Relaxed structures from a DFT study of interstitial O at the coincidence interface of B20 CoSi(001) with O-terminated α-quartz SiO2(0001)

They can include metastable forms and reference structures, such as a clean host or a free molecule. Learned potentials proposed many of the starting structures, and made any amorphous part.

A slab (Co81O85Si116, net moment 19 μB), relaxed in r2SCAN with the first 53 atoms held:
282
Lattice="8.7644 0 0 -4.3822 17.5288 0 0 0 35.24" pbc="T T F"
Si 1.779 1.91 15.223
Si 1.935 6.838 15.227
Si 5.923 9.866 15.174
Si 1.665 12.05 15.224
Si -2.712 14.77 15.237
Si 5.79 0.029 15.268
Si 5.902 5.007 15.296
O 5.599 11.293 15.894
O 2.257 5.487 15.989
O 2.32 0.68 16.086
O -2.026 13.551 16.119
O 5.605 1.396 16.151
O 0.958 2.953 16.174
O -3.425 15.816 16.23
O 1.158 16.252 16.186
O 5.63 6.295 16.271
O 6.083 8.739 16.335
O 1.351 13.187 16.349
O 1.503 8 16.36
O 1.635 10.843 16.373
O 6.093 3.86 16.478
Si -2.283 12.115 17.011
Si 5.41 2.585 17.376
Si 5.689 7.503 17.513
Co 2.191 9.478 17.699
Si 1.246 11.928 17.727
Si 1.324 3.064 17.773
Si 1.353 16.142 17.834
Si -3.097 16.15 17.826
Co 2.169 0.791 17.932
Co 6.529 5.221 17.875
Co 2.159 5.287 17.875
Si 1.224 7.343 17.906
Co -2.199 9.685 18.043
Co 2.145 14.01 18.05
Co 6.538 0.801 18.093
Co -2.212 14.024 18.121
Si -0.047 0.686 18.599
Si -0.047 5.081 18.567
Si -0.059 9.455 18.641
Si 4.325 13.792 18.649
Co 3.506 2.916 18.703
Si 4.292 5.077 18.677
Si 4.324 9.534 18.676
Co -0.844 11.763 18.687
Si 4.316 0.619 18.761
Co 7.871 2.94 18.836
Co -0.959 7.318 18.767
Co 3.523 7.393 18.766
Si -0.055 13.936 18.759
Co 3.342 11.687 18.855
Co -0.933 16.084 18.909
Co 3.48 16.097 18.883
O 3.845 3.489 6.538
O -0.76 5.769 6.503
O 3.689 8.126 6.609
O -0.451 11.113 6.557
O -0.416 16.076 6.573
O 7.14 1.267 6.73
O 3.516 12.849 6.783
O 1.089 4.45 7.748
O 6.395 2.263 7.751
O 1.149 9.534 7.786
O 1.085 14.441 7.924
O 2.406 15.054 7.934
O 2.388 5.027 8.038
Si -0.183 5.532 7.991
Si 3.532 3.783 8.101
Si 3.531 8.798 8.07
O 2.456 10.096 8.08
Si -0.074 10.658 8.057
Si 3.466 13.757 8.113
Si -0.1 15.623 8.086
Si 7.649 1.363 8.267
O 4.853 14.471 8.534
O 0.299 2 8.614
O 4.866 9.467 8.675
O 0.43 6.813 8.754
O -1.313 9.949 8.803
O -1.335 14.918 8.843
O 2.893 2.531 8.912
O 4.759 4.417 8.935
O 7.415 4.907 8.922
O 0.468 11.814 9.041
O 0.448 16.805 9.044
O 3.003 7.64 9.071
O 7.361 0.18 9.311
O 2.986 12.822 9.344
Si 6.143 9.565 9.648
Si -2.714 14.6 9.603
Si 1.508 2.202 9.672
Si 6.117 4.526 9.795
Si 1.613 7.202 9.769
Si 1.658 12.228 10.036
Si 1.663 17.112 10.048
O 6.434 8.155 10.388
O -2.513 13.227 10.436
O 1.64 0.847 10.517
O 6.432 3.108 10.526
O 1.102 8.465 10.64
O 1.172 3.417 10.683
O -3.091 15.761 10.661
O 1.897 5.982 10.788
O 5.812 10.659 10.801
O 2.122 15.776 10.827
O 5.871 5.642 10.947
O 2.118 10.94 10.899
O 5.529 0.692 11.111
O 1.069 13.344 11.059
Si -2.836 12.091 11.518
Si -2.984 17.126 11.495
Si 1.473 4.679 11.626
Si 6.087 7.115 11.56
Si 1.507 9.651 11.632
Si 5.98 2.115 11.723
Si 1.545 14.669 11.844
O 4.735 7.596 12.312
O 4.553 12.43 12.31
O 0.13 10.049 12.373
O 4.408 17.28 12.364
O 4.733 2.751 12.514
O 0.104 4.939 12.452
O -1.693 17.082 12.464
O 2.695 4.419 12.645
O -1.656 12.008 12.642
O 0.272 15.274 12.618
O 7.236 1.894 12.722
O -1.482 7.052 12.668
O 2.62 9.184 12.698
O 2.719 14.289 12.893
Si 8.181 0.795 13.449
Si 3.84 8.401 13.371
Si -0.637 11.011 13.387
Si -0.65 16.326 13.415
Si 3.779 3.598 13.489
Si -0.537 6.009 13.468
Si 3.832 13.282 13.467
O 0.698 1.521 14.086
O 0.285 17.456 14.109
O 0.655 6.791 14.223
O 4.75 9.492 14.163
O 0.442 11.906 14.205
O 4.721 4.653 14.303
O 4.941 14.137 14.267
O -1.427 10.051 14.434
O 3.051 2.636 14.537
O 3.241 7.379 14.456
O 3.068 12.245 14.477
O -1.494 15.45 14.474
O 7.267 0.054 14.586
O 7.304 5.21 14.551
Co 1.254 2.038 20.025
Si 2.148 4.279 20.02
Si 6.481 4.25 20.011
Co 5.621 6.396 20.032
Si 2.137 8.648 20.032
Co 1.224 10.751 19.994
Co 5.625 2.05 20.082
Co 1.26 6.405 20.055
Si 6.486 8.629 20.071
Co 5.627 10.805 20.121
Si -2.288 12.989 20.099
Si 2.108 13.034 20.116
Co -3.169 15.181 20.12
Si -2.278 17.421 20.104
Si 2.131 17.41 20.126
Co 1.236 15.187 20.172
Si 3.48 2.075 20.884
Si 7.876 2.071 20.9
Co 4.376 4.195 20.944
Si -0.888 6.443 20.858
Si 3.493 6.448 20.877
Si -0.911 10.829 20.864
Si 3.49 10.824 20.914
Si 3.486 15.204 20.947
Co 0.022 4.191 20.967
Co 0.01 8.59 20.97
Co 4.389 8.583 20.982
Co 0.006 12.943 21.001
Co 4.36 12.949 21.04
Si -0.918 15.205 20.966
Co 0.012 17.355 21.04
Co 4.373 17.358 21.028
Co 2.163 0.761 22.245
Co 2.182 5.114 22.219
Co 6.569 5.117 22.183
Co -2.212 9.506 22.238
Co 2.19 9.523 22.216
Co 6.572 0.761 22.268
Si 1.31 2.884 22.299
Si 5.671 2.894 22.287
Si 1.316 7.251 22.265
Si 5.697 7.251 22.276
Si 1.293 11.632 22.313
Si 5.701 11.645 22.346
Co -2.222 13.88 22.27
Co 2.191 13.877 22.285
Si -3.095 16.027 22.331
Si 1.293 16.029 22.368
Si -0.069 5.085 23.084
Si 4.314 5.067 23.09
Co -0.936 7.313 23.126
Co 3.457 7.303 23.133
Si -0.086 9.468 23.097
Si 4.335 9.455 23.134
Si -0.085 13.845 23.13
Si -0.072 0.695 23.162
Si 4.271 0.696 23.168
Co 3.44 2.929 23.168
Co 7.793 2.953 23.15
Co -0.933 11.682 23.189
Co 3.426 11.704 23.205
Si 4.32 13.827 23.183
Co -0.975 16.115 23.175
Co 3.416 16.082 23.205
Co 5.603 2.013 24.41
Co 1.253 6.379 24.404
Co 5.638 6.373 24.409
Si 2.167 8.603 24.446
Co 1.287 10.709 24.414
Co 1.235 2.019 24.454
Si 2.124 4.237 24.491
Si 6.512 4.261 24.522
Si 6.527 8.617 24.502
Co 5.647 10.768 24.496
Co 1.286 15.124 24.468
Co -3.173 15.173 24.466
Si -2.245 13.01 24.576
Si 2.127 12.952 24.63
Si -2.291 17.389 24.612
Si 2.098 17.392 24.595
Si -0.935 15.188 25.197
Si 3.471 2.076 25.343
Si 7.873 2.113 25.299
Co -0.006 4.242 25.327
Co 4.38 4.218 25.337
Si 3.53 6.436 25.308
Si -0.868 6.457 25.305
Co 4.405 8.54 25.34
Co 0.01 8.594 25.286
Co -0.071 13.056 25.326
Si 3.51 10.83 25.374
Si -0.786 10.856 25.427
Co 4.439 12.931 25.447
Si 3.516 15.126 25.405
Co 4.304 17.388 25.369
Co -0.031 17.35 25.462
Co 6.479 1.002 26.637
Co 2.179 5.154 26.574
Co 6.563 5.198 26.609
Si 1.313 7.329 26.628
Co 2.251 9.433 26.563
Co -2.159 9.47 26.61
Co 2.141 0.802 26.705
Co -2.292 14.138 26.734
Co 1.151 11.505 26.816
Co 2.128 13.724 26.801
Co 2.148 16.276 26.768
Si 1.252 2.969 26.887
Si 5.671 7.276 26.934
Si 5.628 3.083 27.014
Co 0.164 15.089 27.12
Si 5.744 11.466 27.166
Si -0.121 0.876 27.448
Co 7.838 3.026 27.446
Co -3.974 16.081 27.375
Si -1.651 16.306 27.435
Si 4.363 0.901 27.506
Co 3.432 3.022 27.473
Si 4.311 5.163 27.528
Co -0.829 7.345 27.485
Co 3.419 7.288 27.488
Si 4.376 9.388 27.546
Si -0.033 9.496 27.513
Co 3.536 11.567 27.53
Si -0.065 5.1 27.582
Si -0.323 12.955 27.588
Si 4.299 13.721 27.599
O -1.908 12.469 28.027
Si 2.743 15.238 28.62
Si 1.627 6.335 28.747
Si 1.94 10.439 28.729

A slab (Co81O85Si116, net moment 21.5 μB), relaxed in r2SCAN with the first 53 atoms held:
282
Lattice="8.7644 0 0 -4.3822 17.5288 0 0 0 35.24" pbc="T T F"
Si 1.779 1.91 15.223
Si 1.935 6.838 15.227
Si 5.923 9.866 15.174
Si 1.665 12.05 15.224
Si -2.712 14.77 15.237
Si 5.79 0.029 15.268
Si 5.902 5.007 15.296
O 5.599 11.293 15.894
O 2.257 5.487 15.989
O 2.32 0.68 16.086
O -2.026 13.551 16.119
O 5.605 1.396 16.151
O 0.958 2.953 16.174
O -3.425 15.816 16.23
O 1.158 16.252 16.186
O 5.63 6.295 16.271
O 6.083 8.739 16.335
O 1.351 13.187 16.349
O 1.503 8 16.36
O 1.635 10.843 16.373
O 6.093 3.86 16.478
Si -2.283 12.115 17.011
Si 5.41 2.585 17.376
Si 5.689 7.503 17.513
Co 2.191 9.478 17.699
Si 1.246 11.928 17.727
Si 1.324 3.064 17.773
Si 1.353 16.142 17.834
Si -3.097 16.15 17.826
Co 2.169 0.791 17.932
Co 6.529 5.221 17.875
Co 2.159 5.287 17.875
Si 1.224 7.343 17.906
Co -2.199 9.685 18.043
Co 2.145 14.01 18.05
Co 6.538 0.801 18.093
Co -2.212 14.024 18.121
Si -0.047 0.686 18.599
Si -0.047 5.081 18.567
Si -0.059 9.455 18.641
Si 4.325 13.792 18.649
Co 3.506 2.916 18.703
Si 4.292 5.077 18.677
Si 4.324 9.534 18.676
Co -0.844 11.763 18.687
Si 4.316 0.619 18.761
Co 7.871 2.94 18.836
Co -0.959 7.318 18.767
Co 3.523 7.393 18.766
Si -0.055 13.936 18.759
Co 3.342 11.687 18.855
Co -0.933 16.084 18.909
Co 3.48 16.097 18.883
O 3.849 3.488 6.538
O -0.748 5.763 6.499
O 3.688 8.127 6.611
O -0.45 11.11 6.558
O -0.422 16.073 6.576
O 7.135 1.269 6.734
O 3.518 12.849 6.787
O 6.391 2.263 7.757
O 1.087 4.446 7.762
O 1.146 9.531 7.797
O 1.083 14.442 7.926
O 2.404 15.055 7.936
O 2.387 5.027 8.027
Si -0.185 5.534 7.992
Si 3.533 3.783 8.099
Si 3.53 8.799 8.071
O 2.454 10.097 8.076
Si -0.076 10.659 8.06
Si 3.466 13.759 8.117
Si -0.101 15.624 8.089
Si 7.647 1.364 8.27
O 4.851 14.474 8.537
O 0.296 2.002 8.617
O 4.865 9.468 8.676
O 0.428 6.817 8.752
O -1.315 9.952 8.809
O -1.336 14.918 8.849
O 2.891 2.535 8.914
O 4.758 4.419 8.936
O 7.415 4.91 8.926
O 0.467 11.819 9.04
O 0.448 16.807 9.045
O 3.001 7.642 9.074
O 7.362 0.178 9.313
O 2.984 12.824 9.347
Si -2.715 14.597 9.607
Si 1.508 2.198 9.673
Si 6.141 9.564 9.651
Si 6.115 4.527 9.796
Si 1.612 7.199 9.769
Si 1.657 12.227 10.037
Si 1.663 17.111 10.05
O 6.433 8.152 10.387
O -2.513 13.219 10.432
O 1.643 0.834 10.505
O 6.43 3.108 10.526
O 1.171 3.402 10.697
O 1.101 8.454 10.651
O -3.091 15.75 10.673
O 1.897 5.969 10.776
O 5.808 10.653 10.807
O 2.12 15.773 10.826
O 2.115 10.933 10.893
O 5.869 5.641 10.951
O 5.53 0.691 11.114
O 1.069 13.339 11.066
Si -2.839 12.089 11.52
Si -2.985 17.124 11.495
Si 1.471 4.675 11.626
Si 6.084 7.115 11.562
Si 1.505 9.648 11.634
Si 5.977 2.116 11.723
Si 1.543 14.668 11.846
O 4.731 7.599 12.31
O 4.55 12.433 12.308
O 0.101 4.943 12.448
O 0.127 10.051 12.371
O 4.406 17.286 12.361
O 4.728 2.752 12.51
O -1.696 17.086 12.467
O -1.659 12.008 12.644
O 0.269 15.275 12.616
O 7.233 1.897 12.725
O 2.692 4.423 12.65
O -1.487 7.054 12.671
O 2.618 9.189 12.704
O 2.717 14.291 12.896
Si 8.179 0.798 13.449
Si 3.838 8.403 13.372
Si -0.638 11.012 13.387
Si -0.652 16.328 13.415
Si 3.778 3.599 13.489
Si -0.539 6.011 13.468
Si 3.831 13.284 13.467
O 0.698 1.522 14.087
O 0.285 17.456 14.109
O 0.655 6.791 14.223
O 4.75 9.492 14.162
O 0.442 11.906 14.204
O 4.721 4.652 14.302
O 4.941 14.137 14.267
O -1.427 10.051 14.434
O 3.051 2.636 14.538
O 3.241 7.38 14.456
O 3.068 12.245 14.478
O -1.494 15.451 14.475
O 7.267 0.054 14.585
O 7.304 5.21 14.552
Co 1.254 2.034 20.026
Si 6.48 4.249 20.009
Si 2.146 4.278 20.015
Co 1.257 6.41 20.049
Co 5.621 6.398 20.029
Si 2.136 8.651 20.029
Co 1.222 10.751 19.997
Co 5.626 2.047 20.084
Si 6.483 8.631 20.069
Co 5.625 10.806 20.121
Si -2.286 12.99 20.1
Si 2.109 13.036 20.117
Co -3.168 15.179 20.124
Si -2.277 17.418 20.108
Si 2.131 17.409 20.128
Co 1.234 15.188 20.174
Si 3.48 2.07 20.883
Si 7.875 2.068 20.9
Co 4.378 4.191 20.941
Si -0.89 6.442 20.855
Si 3.492 6.449 20.869
Si -0.913 10.833 20.867
Si 3.488 10.829 20.917
Si 3.488 15.206 20.949
Co 0.021 4.189 20.962
Co 0.007 8.593 20.969
Co 4.384 8.587 20.977
Co 0.01 12.944 21.005
Co 4.362 12.951 21.042
Si -0.917 15.207 20.971
Co 0.009 17.352 21.046
Co 4.376 17.354 21.035
Co 2.179 5.114 22.204
Co 6.566 5.117 22.18
Co -2.209 9.504 22.232
Co 2.183 9.524 22.216
Co 2.164 0.756 22.251
Co 6.572 0.757 22.268
Si 1.307 2.876 22.292
Si 5.672 2.889 22.29
Si 1.312 7.253 22.256
Si 5.698 7.256 22.266
Si 1.29 11.633 22.323
Si 5.701 11.645 22.345
Co -2.22 13.881 22.273
Co 2.192 13.884 22.285
Si -3.094 16.023 22.349
Si 1.295 16.033 22.376
Co 7.797 2.95 23.149
Si -0.071 5.088 23.075
Si 4.315 5.073 23.073
Co -0.941 7.323 23.119
Co 3.454 7.314 23.113
Si -0.087 9.471 23.109
Si 4.327 9.455 23.129
Si -0.077 13.844 23.137
Si -0.075 0.692 23.17
Si 4.271 0.69 23.183
Co 3.442 2.919 23.159
Co -0.931 11.683 23.193
Co 3.417 11.704 23.201
Si 4.324 13.834 23.182
Co -0.973 16.112 23.193
Co 3.42 16.079 23.214
Co 5.606 2.01 24.413
Si 2.11 4.235 24.431
Co 1.246 6.389 24.38
Co 5.639 6.386 24.396
Co 1.289 10.711 24.434
Co 1.239 2.015 24.453
Si 6.523 4.269 24.502
Si 2.151 8.592 24.456
Si 6.531 8.629 24.517
Co 5.63 10.759 24.478
Co 1.294 15.134 24.476
Co -3.154 15.16 24.501
Si -2.242 12.995 24.579
Si 2.14 12.961 24.644
Si -2.288 17.385 24.634
Si 2.095 17.392 24.617
Si -0.932 15.158 25.209
Si 7.866 2.116 25.3
Co 4.383 4.215 25.299
Co 0 4.256 25.33
Si -0.861 6.466 25.283
Si 3.522 6.473 25.267
Co 0.017 8.592 25.3
Co -0.036 13.041 25.325
Si 3.467 2.099 25.356
Co 4.395 8.539 25.357
Si 3.505 10.805 25.379
Si -0.78 10.867 25.446
Co 4.405 12.936 25.408
Si 3.525 15.117 25.42
Co 4.296 17.397 25.382
Co -0.038 17.368 25.499
Co 2.195 5.181 26.463
Co 6.577 5.204 26.591
Co 2.229 9.388 26.582
Co -2.161 9.524 26.616
Co 2.153 0.817 26.725
Co 6.469 1.013 26.662
Si 1.258 2.951 26.818
Si 1.282 7.263 26.77
Co 2.161 13.717 26.85
Co -2.212 13.922 26.781
Co 2.198 16.28 26.796
Si 5.679 7.329 26.909
Co 1.135 11.476 26.861
Si 5.728 11.607 26.942
Si 5.637 3.081 26.97
Co 0.211 15.143 27.095
Co -3.915 16.037 27.34
Co 7.86 3.051 27.431
Si 4.429 5.193 27.369
Co -0.884 7.356 27.425
Si -1.629 16.292 27.387
Si -0.127 0.862 27.456
Si 4.34 1.003 27.537
Co 3.4 3.186 27.524
Co 3.467 7.25 27.547
Si -0.019 9.467 27.535
Co 3.483 11.554 27.508
Si -0.012 5.177 27.623
Si 4.368 9.416 27.556
Si -0.274 13.019 27.61
Si 4.424 13.629 27.64
Si 2.873 15.207 28.612
Si 2.277 4.956 28.773
Si 1.973 10.363 28.755
O 2.919 6.392 29.214
